Relaxed structures: Fm-3m NaCl(100) on Pbca PdSe2(001)

9 cells of NaCl(100) on 4 of PdSe2(001), with [01-1] along [100]; the film is strained by +0.2% and −1.9% in the plane and +0.6% along its normal. The learned potential PET-MAD placed the film on the substrate, for up to three pairs of terminations. DFT then relaxed up to 6 Å on each side of the interface, with the rest of the substrate held and the rest of the film rigid, and the same atoms of each slab alone.

The interface (63 Cl, 63 Na, 48 Pd and 96 Se atoms), relaxed in r2SCAN+rVV10:
270
Lattice="11.5535 0 0 0 11.8019 0 0 0 53.76" pbc="T T F"
Se 3.528 2.279 6.583
Se 9.305 2.279 6.583
Se 5.144 5.23 6.584
Se 10.921 5.23 6.584
Se 3.528 8.18 6.583
Se 9.305 8.18 6.583
Se 5.144 11.131 6.584
Se 10.921 11.131 6.584
Pd 2.916 0.036 7.369
Pd 8.692 0.036 7.369
Pd 5.754 2.988 7.373
Pd 11.531 2.988 7.373
Pd 2.916 5.937 7.369
Pd 8.692 5.937 7.369
Pd 5.754 8.889 7.373
Pd 11.531 8.889 7.373
Se 0.643 0.716 8.028
Se 6.42 0.716 8.028
Se 2.252 3.667 8.028
Se 8.029 3.667 8.028
Se 0.643 6.617 8.028
Se 6.42 6.617 8.028
Se 2.252 9.568 8.028
Se 8.029 9.568 8.028
Se 3.531 0.692 10.394
Se 9.307 0.692 10.394
Se 5.135 3.641 10.395
Se 10.911 3.641 10.395
Se 3.531 6.592 10.394
Se 9.307 6.592 10.394
Se 5.135 9.542 10.395
Se 10.911 9.542 10.395
Pd 0 0 11.099
Pd 5.777 0 11.099
Pd 2.888 2.95 11.099
Pd 8.665 2.95 11.099
Pd 0 5.901 11.099
Pd 5.777 5.901 11.099
Pd 2.888 8.851 11.099
Pd 8.665 8.851 11.099
Se 0.646 2.25 11.821
Se 6.423 2.25 11.821
Se 2.242 5.2 11.821
Se 8.019 5.2 11.821
Se 0.646 8.151 11.821
Se 6.423 8.151 11.821
Se 2.242 11.101 11.821
Se 8.019 11.101 11.821
Se 3.534 2.25 14.25
Se 9.311 2.25 14.25
Se 5.131 5.2 14.25
Se 10.907 5.2 14.25
Se 3.534 8.151 14.25
Se 9.311 8.151 14.25
Se 5.131 11.101 14.25
Se 10.907 11.101 14.25
Pd 2.888 0 14.972
Pd 8.665 0 14.972
Pd 0 2.95 14.972
Pd 5.777 2.95 14.972
Pd 2.888 5.901 14.972
Pd 8.665 5.901 14.972
Pd 0 8.851 14.972
Pd 5.777 8.851 14.972
Se 0.646 0.701 15.694
Se 6.423 0.701 15.694
Se 2.242 3.651 15.694
Se 8.019 3.651 15.694
Se 0.646 6.601 15.694
Se 6.423 6.601 15.694
Se 2.242 9.552 15.694
Se 8.019 9.552 15.694
Se 3.534 0.701 18.122
Se 9.311 0.701 18.122
Se 5.131 3.651 18.122
Se 10.907 3.651 18.122
Se 3.534 6.601 18.122
Se 9.311 6.601 18.122
Se 5.131 9.552 18.122
Se 10.907 9.552 18.122
Pd 0 0 18.844
Pd 5.777 0 18.844
Pd 2.888 2.95 18.844
Pd 8.665 2.95 18.844
Pd 0 5.901 18.844
Pd 5.777 5.901 18.844
Pd 2.888 8.851 18.844
Pd 8.665 8.851 18.844
Se 0.646 2.25 19.566
Se 6.423 2.25 19.566
Se 2.242 5.2 19.566
Se 8.019 5.2 19.566
Se 0.646 8.151 19.566
Se 6.423 8.151 19.566
Se 2.242 11.101 19.566
Se 8.019 11.101 19.566
Se 3.534 2.25 21.995
Se 9.311 2.25 21.995
Se 5.131 5.2 21.995
Se 10.907 5.2 21.995
Se 3.534 8.151 21.995
Se 9.311 8.151 21.995
Se 5.131 11.101 21.995
Se 10.907 11.101 21.995
Pd 2.888 0 22.717
Pd 8.665 0 22.717
Pd 0 2.95 22.717
Pd 5.777 2.95 22.717
Pd 2.888 5.901 22.717
Pd 8.665 5.901 22.717
Pd 0 8.851 22.717
Pd 5.777 8.851 22.717
Se 0.641 0.699 23.433
Se 6.428 0.698 23.428
Se 2.236 3.651 23.423
Se 8.024 3.651 23.427
Se 0.641 6.603 23.431
Se 6.427 6.603 23.43
Se 2.238 9.551 23.432
Se 8.024 9.551 23.437
Se 3.528 0.691 25.73
Se 5.131 3.672 25.659
Se 3.524 6.646 25.748
Se 10.887 3.669 25.811
Se 5.144 9.564 25.821
Se 9.318 0.69 25.894
Se 9.313 6.649 25.89
Se 10.893 9.574 25.966
Pd 2.871 2.968 26.328
Pd 5.781 5.921 26.386
Pd 5.787 0.03 26.454
Pd 8.631 2.965 26.47
Pd 0.019 5.916 26.501
Pd 2.879 8.882 26.49
Pd 0.032 0.03 26.581
Pd 8.629 8.876 26.626
Se 2.267 5.179 27.147
Se 0.686 2.295 27.228
Se 6.369 2.294 27.162
Se 7.969 5.186 27.217
Se 0.694 8.128 27.304
Se 6.378 8.123 27.272
Se 2.294 11.14 27.265
Se 7.972 11.134 27.337
Cl 2.477 2.181 30.29
Cl 10.148 2.188 30.321
Cl 6.305 6.118 30.347
Cl 10.174 6.121 30.301
Cl 6.312 10.077 30.347
Cl 10.17 10.057 30.314
Na 0.523 0.219 30.411
Na 4.382 0.213 30.419
Na 8.257 0.22 30.436
Na 0.528 4.15 30.408
Na 4.385 4.158 30.428
Na 8.252 4.161 30.434
Na 4.395 8.094 30.418
Na 8.255 8.092 30.4
Cl 2.453 10.028 30.435
Cl 6.325 2.176 30.494
Cl 2.457 6.15 30.452
Na 0.514 8.093 30.464
Na 10.166 6.122 33.149
Cl 0.534 0.229 33.172
Cl 4.38 0.22 33.191
Cl 8.247 0.214 33.196
Na 2.465 2.188 33.152
Na 6.316 2.186 33.218
Na 10.159 2.189 33.155
Cl 0.534 4.148 33.172
Cl 4.383 4.155 33.192
Cl 8.244 4.165 33.191
Na 2.46 6.129 33.2
Na 6.31 6.122 33.167
Cl 0.522 8.091 33.208
Cl 4.397 8.094 33.192
Cl 8.239 8.089 33.164
Na 2.459 10.051 33.197
Na 6.313 10.061 33.167
Na 10.165 10.059 33.155
Na 0.535 0.223 35.976
Na 4.386 0.223 35.976
Na 8.237 0.223 35.976
Cl 2.46 2.19 35.976
Cl 6.312 2.19 35.976
Cl 10.163 2.19 35.976
Na 0.535 4.157 35.976
Na 4.386 4.157 35.976
Na 8.237 4.157 35.976
Cl 2.46 6.124 35.976
Cl 6.312 6.124 35.976
Cl 10.163 6.124 35.976
Na 0.535 8.091 35.976
Na 4.386 8.091 35.976
Na 8.237 8.091 35.976
Cl 2.46 10.058 35.976
Cl 6.312 10.058 35.976
Cl 10.163 10.058 35.976
Cl 0.535 0.223 38.768
Cl 4.386 0.223 38.768
Cl 8.237 0.223 38.768
Na 2.46 2.19 38.768
Na 6.312 2.19 38.768
Na 10.163 2.19 38.768
Cl 0.535 4.157 38.768
Cl 4.386 4.157 38.768
Cl 8.237 4.157 38.768
Na 2.46 6.124 38.768
Na 6.312 6.124 38.768
Na 10.163 6.124 38.768
Cl 0.535 8.091 38.768
Cl 4.386 8.091 38.768
Cl 8.237 8.091 38.768
Na 2.46 10.058 38.768
Na 6.312 10.058 38.768
Na 10.163 10.058 38.768
Na 0.535 0.223 41.559
Na 4.386 0.223 41.559
Na 8.237 0.223 41.559
Cl 2.46 2.19 41.559
Cl 6.312 2.19 41.559
Cl 10.163 2.19 41.559
Na 0.535 4.157 41.559
Na 4.386 4.157 41.559
Na 8.237 4.157 41.559
Cl 2.46 6.124 41.559
Cl 6.312 6.124 41.559
Cl 10.163 6.124 41.559
Na 0.535 8.091 41.559
Na 4.386 8.091 41.559
Na 8.237 8.091 41.559
Cl 2.46 10.058 41.559
Cl 6.312 10.058 41.559
Cl 10.163 10.058 41.559
Cl 0.538 0.222 44.336
Cl 4.39 0.222 44.336
Cl 8.241 0.222 44.336
Cl 0.538 4.156 44.336
Cl 4.39 4.156 44.336
Cl 8.241 4.156 44.336
Cl 0.538 8.09 44.336
Cl 4.39 8.09 44.336
Cl 8.241 8.09 44.336
Na 2.471 2.194 44.367
Na 6.322 2.194 44.367
Na 10.174 2.194 44.367
Na 2.471 6.128 44.367
Na 6.322 6.128 44.367
Na 10.174 6.128 44.367
Na 2.471 10.062 44.367
Na 6.322 10.062 44.367
Na 10.174 10.062 44.367
Na 0.538 0.222 47.084
Na 4.39 0.222 47.084
Na 8.241 0.222 47.084
Na 0.538 4.155 47.084
Na 4.39 4.155 47.084
Na 8.241 4.155 47.084
Na 0.538 8.089 47.084
Na 4.39 8.089 47.084
Na 8.241 8.089 47.084
Cl 2.464 2.187 47.194
Cl 6.315 2.187 47.194
Cl 10.166 2.187 47.194
Cl 2.464 6.121 47.194
Cl 6.315 6.121 47.194
Cl 10.166 6.121 47.194
Cl 2.464 10.055 47.194
Cl 6.315 10.055 47.194
Cl 10.166 10.055 47.194

The strained slab of Fm-3m NaCl(100) alone (63 Cl and 63 Na atoms), relaxed in r2SCAN+rVV10:
126
Lattice="11.5535 0 0 0 11.8019 0 0 0 30.24" pbc="T T F"
Cl 2.459 2.191 6.704
Cl 6.312 2.189 6.701
Cl 10.162 2.189 6.703
Cl 2.462 6.126 6.695
Cl 6.314 6.123 6.703
Cl 10.163 6.124 6.7
Cl 2.46 10.058 6.698
Cl 6.314 10.059 6.703
Cl 10.163 10.059 6.71
Na 0.536 0.223 6.812
Na 4.385 0.225 6.811
Na 8.235 0.216 6.818
Na 0.532 4.157 6.808
Na 4.385 4.159 6.807
Na 8.244 4.157 6.812
Na 0.536 8.091 6.809
Na 4.388 8.09 6.807
Na 8.236 8.092 6.81
Na 2.46 2.19 9.511
Na 6.309 2.193 9.512
Na 10.162 2.192 9.515
Cl 4.381 4.158 9.55
Na 2.461 6.126 9.509
Na 6.31 6.124 9.516
Na 10.161 6.128 9.515
Cl 4.386 8.091 9.549
Na 2.463 10.057 9.513
Na 6.31 10.061 9.515
Na 10.165 10.056 9.521
Cl 0.538 0.219 9.554
Cl 4.387 0.222 9.551
Cl 8.236 0.228 9.555
Cl 0.532 4.157 9.551
Cl 8.235 4.165 9.552
Cl 0.536 8.089 9.551
Cl 8.234 8.095 9.552
Na 0.532 0.226 12.328
Na 4.383 0.226 12.328
Na 8.234 0.226 12.328
Cl 2.457 2.193 12.328
Cl 6.309 2.193 12.328
Cl 10.16 2.193 12.328
Na 0.532 4.16 12.328
Na 4.383 4.16 12.328
Na 8.234 4.16 12.328
Cl 2.457 6.127 12.328
Cl 6.309 6.127 12.328
Cl 10.16 6.127 12.328
Na 0.532 8.094 12.328
Na 4.383 8.094 12.328
Na 8.234 8.094 12.328
Cl 2.457 10.061 12.328
Cl 6.309 10.061 12.328
Cl 10.16 10.061 12.328
Cl 0.532 0.226 15.119
Cl 4.383 0.226 15.119
Cl 8.234 0.226 15.119
Na 2.457 2.193 15.119
Na 6.309 2.193 15.119
Na 10.16 2.193 15.119
Cl 0.532 4.16 15.119
Cl 4.383 4.16 15.119
Cl 8.234 4.16 15.119
Na 2.457 6.127 15.119
Na 6.309 6.127 15.119
Na 10.16 6.127 15.119
Cl 0.532 8.094 15.119
Cl 4.383 8.094 15.119
Cl 8.234 8.094 15.119
Na 2.457 10.061 15.119
Na 6.309 10.061 15.119
Na 10.16 10.061 15.119
Na 0.532 0.226 17.911
Na 4.383 0.226 17.911
Na 8.234 0.226 17.911
Cl 2.457 2.193 17.911
Cl 6.309 2.193 17.911
Cl 10.16 2.193 17.911
Na 0.532 4.16 17.911
Na 4.383 4.16 17.911
Na 8.234 4.16 17.911
Cl 2.457 6.127 17.911
Cl 6.309 6.127 17.911
Cl 10.16 6.127 17.911
Na 0.532 8.094 17.911
Na 4.383 8.094 17.911
Na 8.234 8.094 17.911
Cl 2.457 10.061 17.911
Cl 6.309 10.061 17.911
Cl 10.16 10.061 17.911
Cl 0.535 0.226 20.688
Cl 4.386 0.226 20.688
Cl 8.238 0.226 20.688
Na 2.468 2.197 20.719
Na 6.319 2.197 20.719
Na 10.171 2.197 20.719
Cl 0.535 4.16 20.688
Cl 4.386 4.16 20.688
Cl 8.238 4.16 20.688
Na 2.468 6.131 20.719
Na 6.319 6.131 20.719
Na 10.171 6.131 20.719
Cl 0.535 8.094 20.688
Cl 4.386 8.094 20.688
Cl 8.238 8.094 20.688
Na 2.468 10.065 20.719
Na 6.319 10.065 20.719
Na 10.171 10.065 20.719
Na 0.535 0.225 23.436
Na 4.386 0.225 23.436
Na 8.238 0.225 23.436
Na 0.535 4.159 23.436
Na 4.386 4.159 23.436
Na 8.238 4.159 23.436
Na 0.535 8.093 23.436
Na 4.386 8.093 23.436
Na 8.238 8.093 23.436
Cl 2.461 2.191 23.545
Cl 6.312 2.191 23.545
Cl 10.163 2.191 23.545
Cl 2.461 6.125 23.545
Cl 6.312 6.125 23.545
Cl 10.163 6.125 23.545
Cl 2.461 10.058 23.545
Cl 6.312 10.058 23.545
Cl 10.163 10.058 23.545
